Relaxed structures: amorphous Ge25As20S55

A learned potential made each cell by melting and quenching, and set its density. DFT then relaxed only the atoms.

A cell of the glass (16 As, 20 Ge and 44 S atoms), relaxed in r2SCAN-D3:
80
Lattice="13.0521 0 0 0 13.0521 0 0 0 13.0521" pbc="T T T"
S 9.722 1.508 0.015
S 3.302 7.178 0.041
S 9.088 7.271 0.021
Ge 11.672 2.337 0.66
S 12.97 0.502 0.823
Ge 2.012 1.193 0.816
S 9.786 10.983 0.822
S 2.396 3.324 1.3
Ge 5.962 3.739 1.297
S 8.107 4.232 1.499
Ge 8.016 8.556 1.636
Ge 5.21 0.183 1.668
S 3.071 12.646 1.939
As 8.989 2.175 2.077
S 4.933 5.478 2.397
S 11.048 6.81 2.649
S 5.432 2.133 2.718
S 11.023 3.018 2.674
As 11.02 10.386 2.698
S 1.202 5.78 2.802
S 6.469 11.933 2.908
Ge 6.772 6.831 3.2
As 1.758 3.712 3.467
As 9.745 8.416 3.558
S 5.37 8.503 3.862
S 9.932 11.906 4.033
Ge 12.573 6.367 4.203
Ge 4.1 4.45 4.367
Ge 6.243 12.818 4.99
As 7.505 5.546 5.324
S 0.274 11.72 5.376
As 7.441 1.888 5.577
S 12.895 8.04 5.631
S 12.386 4.772 5.745
S 4.099 12.624 5.717
S 3.385 6.102 5.756
Ge 4.923 7.733 5.861
Ge 11.217 11.888 5.912
As 5.85 3.783 6.032
Ge 0.354 0.973 6.08
S 7.046 11.083 6.169
S 6.839 7.088 6.794
S 11.181 0.762 6.967
Ge 5.025 11.086 7.109
S 10.208 10.333 7.207
As 12.723 6.477 7.3
S 3.91 9.181 7.262
As 3.448 1.929 7.563
As 7.786 0.969 7.935
S 10.572 7.034 7.882
As 9.834 3.934 8.13
As 1.805 0.186 8.176
S 12.081 3.525 8.708
Ge 5.403 0.978 8.856
S 0.327 9.951 8.866
S 2.778 3.459 9.202
Ge 11.213 10.396 9.167
S 5.128 11.823 9.206
S 8.402 2.684 9.294
As 10.066 5.785 9.773
Ge 1.42 1.834 9.861
S 7.871 6.277 9.857
S 4.021 6.566 9.945
S 11.017 12.185 10.536
As 12.141 2.328 10.587
S 10.326 8.978 10.659
S 0.566 6.986 10.85
Ge 0.956 9.181 10.875
S 3.03 10.008 10.903
Ge 4.981 1.57 11.406
As 2.46 5.857 11.446
Ge 4.267 8.243 11.39
S 6.351 8.912 11.624
S 2.72 0.878 11.7
As 7.21 6.778 11.985
Ge 11.06 10.548 12.09
S 5.278 3.673 12.207
S 12.457 3.844 12.279
S 6.096 0.081 12.692
S 0.086 10.091 12.736

A cell of the glass (16 As, 20 Ge and 44 S atoms), relaxed in r2SCAN-D3:
80
Lattice="13.0521 0 0 0 13.0521 0 0 0 13.0521" pbc="T T T"
S 8.144 2.777 0.068
S 9.826 8.75 0.507
S 4.568 11.288 0.495
As 12.679 4.586 1.009
S 3.479 4.979 1.057
S 1.189 11.529 1.119
As 6.365 3.137 1.4
As 10.3 5.172 1.392
As 8.196 10.007 1.465
As 2.885 8.506 1.945
As 3.112 10.992 2.16
S 10.855 1.002 2.336
Ge 10.431 7.503 2.252
S 6.927 5.115 2.446
As 12.396 2.587 2.548
Ge 4.847 5.876 2.616
S 5.044 8.082 2.563
S 12.35 8.569 2.731
As 6.975 1.272 2.938
Ge 2.372 4.248 2.853
S 0.463 5.467 2.893
As 1.694 1.89 3.103
S 9.296 11.128 3.158
S 4.947 1.449 3.825
S 8.955 7.588 3.95
S 3.704 5.108 4.411
As 10.581 0.997 4.649
As 11.744 3.206 4.85
Ge 9.359 9.608 4.82
Ge 12.715 8.526 4.918
Ge 8.262 1.924 4.994
S 1.488 9.819 4.984
As 1.033 2.452 5.473
Ge 5.093 0.019 5.725
S 8.385 4.054 5.846
S 12.757 6.478 5.853
S 0.748 0.255 5.983
S 11.242 9.789 5.965
S 7.325 0.546 6.415
S 7.868 9.85 6.488
S 3.857 8.122 6.944
Ge 2.199 9.607 7.108
S 3.958 1.606 7.175
S 10.578 12.301 7.549
Ge 2.279 0.314 7.63
As 3.014 6.163 7.625
S 6.063 5.448 7.845
Ge 0.668 6.849 7.836
S 11.361 2.681 7.908
Ge 8.049 4.48 8.016
S 3.196 11.341 8.041
Ge 8.932 10.931 8.15
S 0.549 8.986 8.455
S 9.639 5.947 8.624
Ge 9.562 1.174 8.845
Ge 11.21 4.438 9.178
S 1.049 0.999 9.399
S 7.337 11.884 9.415
S 0.004 5.613 9.553
S 6.39 8.342 9.634
Ge 11.827 11.997 9.725
S 7.892 3.087 9.781
Ge 5.523 6.283 9.846
S 3.305 6.299 9.883
S 9.836 9.724 9.865
S 4.474 0.282 10.652
S 10.618 0.484 10.817
Ge 8.115 10.584 11.069
Ge 2.307 0.307 11.157
S 11.001 3.812 11.357
Ge 7.952 4.451 11.632
S 6.679 8.953 11.601
S 5.943 5.413 11.844
As 3.634 10.195 11.771
As 10.034 5.774 11.995
As 1.381 11.178 11.956
Ge 4.667 1.001 12.843
S 2.466 1.744 12.842
S 3.081 8.26 12.762
S 8.457 11.705 12.971

A cell of the glass (16 As, 20 Ge and 44 S atoms), relaxed in r2SCAN-D3:
80
Lattice="13.0521 0 0 0 13.0521 0 0 0 13.0521" pbc="T T T"
S 11.534 4.67 0.111
As 1.815 5.007 0.177
As 8.253 9.589 0.218
Ge 8.613 6.083 0.627
S 11.537 12.011 0.627
S 9.813 8.143 0.731
S 6.369 6.965 0.827
S 4.386 10.046 0.925
As 7.83 0.869 1.212
As 12.871 6.039 1.32
As 2.258 10.723 1.309
S 5.16 3.775 1.491
S 1.278 8.74 1.872
S 5.906 0.404 2.25
Ge 5.861 5.65 2.496
S 8.904 2.279 2.605
S 0.86 1.018 2.727
Ge 11.087 12.267 2.875
As 11.789 1.578 3.216
Ge 5.506 2.387 3.213
S 8.986 11.666 3.205
S 2.985 11.27 3.399
S 6.81 8.893 3.659
S 7.633 5.297 3.775
S 4.162 6.419 3.795
S 10.555 8.354 3.905
S 12.468 11.04 4.136
Ge 1.205 12.366 4.098
S 3.647 2.327 4.329
Ge 8.812 9.689 4.252
As 7.604 3.112 4.362
S 12.758 6.205 5.011
S 11.564 1.876 5.482
Ge 4.753 5.824 5.84
Ge 6.284 9.393 5.784
Ge 11.06 7.447 5.885
S 1.747 0.037 6.136
S 6.189 0.745 6.158
As 4.452 11.023 6.277
S 8.345 10.123 6.365
S 5.891 4.089 6.495
S 2.871 9.482 6.519
Ge 4.299 2.226 6.568
As 0.584 5.216 6.77
S 9.324 6.388 6.772
Ge 12.81 0.664 6.89
S 2.886 5.91 7.136
S 5.809 7.498 7.062
S 11.78 11.891 7.67
As 12.028 8.431 7.947
Ge 6.403 0.078 8.225
Ge 3.615 8.07 8.2
S 5.23 11.206 8.421
S 0.162 2.136 8.534
S 12.925 6.419 8.523
S 8.555 12.687 8.624
Ge 9.822 7.522 8.683
S 8.353 9.121 9.18
S 5.729 1.804 9.436
Ge 11.668 12.383 9.848
As 2.9 0.015 10.224
Ge 0.514 0.791 10.319
S 10.112 6.182 10.408
Ge 9.457 0.242 10.551
S 5.308 8.587 10.864
S 11.305 10.409 10.878
S 2.561 10.941 11.005
Ge 7.556 8.409 11.143
As 7.993 6.024 11.206
S 9.108 2.245 11.381
Ge 5.609 1.047 11.533
S 6.302 11.934 11.517
As 0.079 4.143 11.625
Ge 4.604 10.459 11.814
S 2.144 6.895 12.024
S 3.449 1.152 12.11
S 0.049 1.931 12.174
As 9.855 11.363 12.31
As 7.185 2.604 12.632
As 0.394 8.061 12.948

A cell of the glass (16 As, 20 Ge and 44 S atoms), relaxed in r2SCAN-D3:
80
Lattice="13.0521 0 0 0 13.0521 0 0 0 13.0521" pbc="T T T"
S 6.683 3.003 0.492
S 3.743 5.135 0.495
S 10.209 4.816 0.642
Ge 0.03 6.812 0.86
S 0.612 11.753 0.913
S 11.655 8.573 1.387
S 10.982 1.011 1.453
As 1.784 0.491 1.552
S 5.91 12.622 1.718
As 12.914 2.202 1.995
S 3.596 9.031 1.978
Ge 6.068 1.715 2.174
S 1.084 6.176 2.773
S 4.153 2.685 2.864
As 8.851 11.478 2.974
S 7.04 8.14 3.288
Ge 2.178 7.994 3.377
Ge 11.882 8.878 3.526
S 2.437 12.507 3.538
S 7.769 2.238 3.56
Ge 4.968 8.834 3.728
S 10.781 10.943 4.117
S 0.786 9.483 4.344
Ge 8.712 0.444 4.434
Ge 3.273 1.292 4.386
As 12.401 12.755 4.387
Ge 7.586 9.936 4.523
S 10.772 1.306 4.773
S 10.718 7.563 4.847
S 3.671 7.484 4.937
S 5.515 10.643 4.926
S 1.484 2.287 5.222
As 2.497 4.248 5.767
S 4.829 0.828 5.901
As 5.691 2.923 6.127
S 12.843 12.254 6.475
As 10.631 9.147 6.575
S 8.362 9.475 6.571
S 8.086 12.981 6.552
S 0.837 4.885 7.166
Ge 10.825 0.142 7.313
S 9.316 3.306 7.271
Ge 7.55 1.968 7.483
As 3.897 3.498 7.714
S 4.277 5.746 7.796
S 10.715 7.648 8.298
S 1.727 8.211 8.445
Ge 2.184 6.093 8.499
As 10.827 2.398 8.669
S 10.15 11.462 8.753
As 7.751 6.415 9.146
S 6.081 11.209 9.288
S 7.398 1.618 9.707
As 9.054 8.468 9.699
S 3.809 0.843 9.885
S 0.451 10.548 9.873
As 3.922 11.549 9.931
Ge 0.021 8.273 10.035
S 9.013 4.924 10.222
Ge 11.668 11.622 10.356
As 9.574 1.63 10.495
S 5.452 4.214 10.498
S 1.835 5.057 10.462
Ge 7.448 12.283 10.757
S 12.455 0.619 11.009
Ge 6.114 6.295 10.956
S 4.418 7.722 10.95
S 9.965 7.991 11.669
Ge 2.926 6.379 11.9
As 3.493 1.312 12.09
S 4.022 11.142 12.121
Ge 9.079 5.974 12.192
S 10.611 11.148 12.293
Ge 4.749 3.434 12.429
As 12.136 4.961 12.48
Ge 5.474 12.873 12.461
S 1.562 7.98 12.671
As 0.523 3.114 12.923
S 7.058 6.429 12.97
Ge 11.918 12.762 13.022

A cell of the glass (16 As, 20 Ge and 44 S atoms), relaxed in r2SCAN-D3:
80
Lattice="13.0521 0 0 0 13.0521 0 0 0 13.0521" pbc="T T T"
Ge 7.396 6.557 0.032
S 12.829 0.483 0.098
S 0.496 9.989 0.273
S 2.628 2.219 0.926
S 8.719 4.548 0.945
As 2.827 4.417 1.098
As 11.773 7.14 1.171
As 0.158 5.071 1.325
S 8.5 8.143 1.309
S 10.22 10.937 1.315
Ge 9.615 0.01 1.473
S 5.62 5.885 1.557
Ge 4.498 7.79 1.613
Ge 12.38 10.907 1.971
As 0.025 0.184 2.331
As 7.322 0.356 2.331
S 2.397 7.357 2.349
Ge 10.157 5.686 2.433
S 2.726 11.047 2.439
S 11.056 1.112 2.774
S 5.562 9.164 2.948
S 7.816 2.284 3.409
As 12.014 4.247 3.401
Ge 8.365 7.33 3.438
Ge 1.908 9.25 3.459
S 12.751 9.529 3.7
As 4.246 11.908 3.865
S 7.794 12.092 4.082
Ge 5.4 1.953 4.286
Ge 5.939 7.271 4.439
S 12.725 6.067 4.55
S 2.993 0.602 4.691
S 9.703 8.707 4.669
Ge 8.615 0.852 5.345
S 5.022 4.026 5.253
S 2.756 8.869 5.486
As 3.733 10.778 6.058
As 1.796 12.322 6.13
Ge 12.482 1.857 6.174
S 10.818 3.62 6.239
S 6.298 1.093 6.406
S 6.397 8.548 6.368
Ge 8.457 9.216 6.437
Ge 12.592 4.919 6.496
S 1.116 3.444 6.795
S 8.692 11.425 6.99
Ge 5.811 3.176 7.102
S 2.55 0.303 7.978
S 7.451 4.382 8.046
S 12.567 6.542 8.059
S 11.875 0.974 8.344
As 10.393 10.716 8.345
S 9.431 8.629 8.397
S 4.433 3.117 8.874
Ge 0.722 0.416 9.23
As 0.808 5.501 9.599
Ge 5.997 4.455 9.73
S 5.296 6.576 9.845
S 6.314 10.972 9.807
S 10.077 4.299 10.209
S 0.35 11.472 10.184
As 8.666 0.361 10.383
S 1.636 7.462 10.459
S 1.232 2.026 10.704
As 9.857 11.328 10.73
As 7.836 9.882 11.104
Ge 11.902 5.223 11.222
Ge 3.604 6.807 11.323
As 6.419 12.651 11.304
S 6.723 3.418 11.596
As 3.176 1.543 11.779
Ge 8.944 3.56 11.962
S 3.141 4.691 11.958
S 11.189 7.166 12.076
S 9.643 1.349 12.238
S 3.134 12.395 12.249
Ge 0.948 11.876 12.263
S 4.281 8.558 12.544
S 12.23 3.754 12.885
S 7.134 11.193 12.868

A cell of the glass (16 As, 20 Ge and 44 S atoms), relaxed in r2SCAN-D3:
80
Lattice="13.0521 0 0 0 13.0521 0 0 0 13.0521" pbc="T T T"
Ge 7.161 6.668 0.167
S 7.876 1.823 0.302
S 0.138 1.038 0.435
S 5.85 4.694 0.383
S 5.166 8.27 0.689
As 4.598 0.153 0.781
S 1.706 7.216 1.071
S 9.35 12.175 1.765
As 6.697 10.396 1.945
Ge 6.519 1.174 1.96
Ge 3.693 7.482 2.08
Ge 0.309 2.149 2.367
S 1.558 3.976 2.367
Ge 6.055 4.71 2.545
S 9.547 8.42 2.521
S 12.608 10.053 2.508
As 4.605 11.549 2.659
Ge 0.845 8.243 2.855
S 11.232 2.41 3.052
As 7.648 12.36 3.215
S 8.103 5.324 3.276
S 4.253 5.745 3.427
S 6.158 2.711 3.539
S 2.88 8.989 3.572
As 10.776 9.85 3.773
S 1.489 1.081 3.917
As 2.816 2.983 4
S 12.797 6.802 4.146
Ge 8.346 7.372 4.069
S 6.385 8.413 4.418
S 4.876 12.527 4.478
As 11.593 2.156 5.246
S 10.162 0.275 5.548
As 11.636 8.239 5.505
S 10.086 3.716 5.854
S 9.653 7.281 5.92
S 2.015 3.898 5.971
Ge 5.342 7.709 6.361
S 5.688 5.504 6.737
As 2.852 7.705 6.665
S 6.988 1.179 6.777
Ge 3.427 5.318 7.01
Ge 11.081 11.502 7.05
S 3.234 11.089 7.072
S 0.066 12.688 7.134
Ge 9.121 0.915 7.5
S 6.383 9.27 7.59
S 3.55 1.378 7.877
As 9.847 3.226 8.023
Ge 1.325 11.319 8.314
Ge 5.637 0.93 8.519
As 12.308 3.182 8.555
Ge 4.741 10.452 8.563
S 9.662 12.322 8.805
As 0.375 9.163 8.924
S 12.244 5.417 9.118
S 2.966 4.847 9.186
As 2.448 7.86 9.166
S 9.583 8.341 9.424
Ge 3.646 2.81 9.601
Ge 8.527 6.031 9.645
S 5.888 12.059 9.619
S 5.824 2.528 10.075
S 3.905 9.219 10.203
S 11.967 1.947 10.411
S 1.662 12.089 10.376
Ge 7.419 9.078 10.509
S 6.619 6.801 10.869
As 0.717 10.171 11.187
Ge 11.593 5.538 11.258
S 11.609 10.94 11.315
Ge 10.5 9.016 11.358
S 2.69 2.226 11.537
S 9.498 5.029 11.569
Ge 0.489 2.554 11.862
S 12.061 7.586 12.064
S 8.688 9.395 12.524
S 0.05 4.592 12.62
As 8.432 12.79 12.802
As 6.181 11.578 12.868
